Relaxed point defects in Lu14Si14O47 (Cm)

Each is one defect in a periodic cell, named by the atoms that it adds and removes. Nearby atoms may have rearranged, and its site needn't be the most stable one. Unless it was free, the lattice is the bulk crystal's, which may come from another functional.

One Si vacancy (Lu14O47Si13), relaxed in r2SCAN:
74
Lattice="0 -8.8543 0 -9.3155 13.2814 0.0082 15.747 -39.8443 -11.6124" pbc="T T T"
Si 10.648 -35.417 -11.591
O 12.305 -41.194 -11.262
O 12.305 -38.495 -11.262
O 9.994 -30.99 -10.983
Lu 8.632 -32.697 -10.736
Lu 8.632 -29.283 -10.736
O 7.294 -30.99 -10.401
O 4.959 -29.642 -10.319
O 4.959 -23.484 -10.319
O 10.745 -35.417 -9.96
Si 5.754 -30.99 -9.884
O 5.1 -26.563 -9.529
O 7.454 -27.922 -9.442
O 7.454 -25.203 -9.442
Si 6.649 -26.563 -9.161
Lu 3.708 -24.823 -9.195
Lu 3.708 -19.449 -9.195
O 11.724 -30.99 -8.875
O 9.398 -32.325 -8.598
O 9.398 -29.655 -8.598
Si 10.972 -35.417 -8.355
O 5.847 -22.136 -8.265
Si 10.252 -30.99 -8.232
O 2.498 -23.475 -7.938
O 2.498 -20.796 -7.938
O 9.48 -26.563 -7.712
O 6.664 -26.563 -7.404
Lu 8.252 -28.378 -7.331
Lu 8.252 -24.748 -7.331
O 4.398 -25.219 -7.049
O 4.398 -19.052 -7.049
Si 6.096 -22.136 -6.661
O 1.215 -17.709 -6.621
Si 5.165 -17.709 -6.595
O 6.911 -23.483 -6.265
O 6.911 -20.789 -6.265
O 4.58 -22.136 -6.051
Lu 3.215 -20.438 -5.82
Lu 3.215 -14.979 -5.82
O 1.865 -13.281 -5.529
O -0.46 -14.613 -5.275
O -0.46 -11.95 -5.275
Si 1.211 -17.709 -4.999
O 5.447 -17.709 -5.024
Si 0.381 -13.281 -4.865
O 2.013 -16.367 -4.514
O 2.013 -10.196 -4.514
O -0.3 -8.854 -4.506
Lu -1.6 -10.551 -3.937
Lu -1.6 -7.157 -3.937
O -3.025 -8.854 -3.753
O 3.923 -14.606 -3.708
O 3.923 -11.957 -3.708
Si -3.831 -4.427 -3.355
O 0.671 -13.281 -3.278
Si -4.542 0 -3.248
O -3.059 -5.785 -2.945
O -3.059 -3.069 -2.945
O -5.389 -4.427 -2.833
Lu 2.748 -15.854 -2.494
Lu 2.748 -10.709 -2.494
O -0.832 -10.545 -2.075
O -0.832 -7.164 -2.075
Si 0.693 -4.427 -1.654
O -4.563 0 -1.629
O 1.572 -11.976 -1.211
O 1.572 -5.732 -1.211
O -0.802 -4.427 -1.075
Lu -2.136 -6.151 -0.89
Lu -2.136 -2.703 -0.89
O -3.608 -4.427 -0.552
O -5.984 3.111 -0.397
O -5.984 5.744 -0.397
Si -4.264 0 -0.029
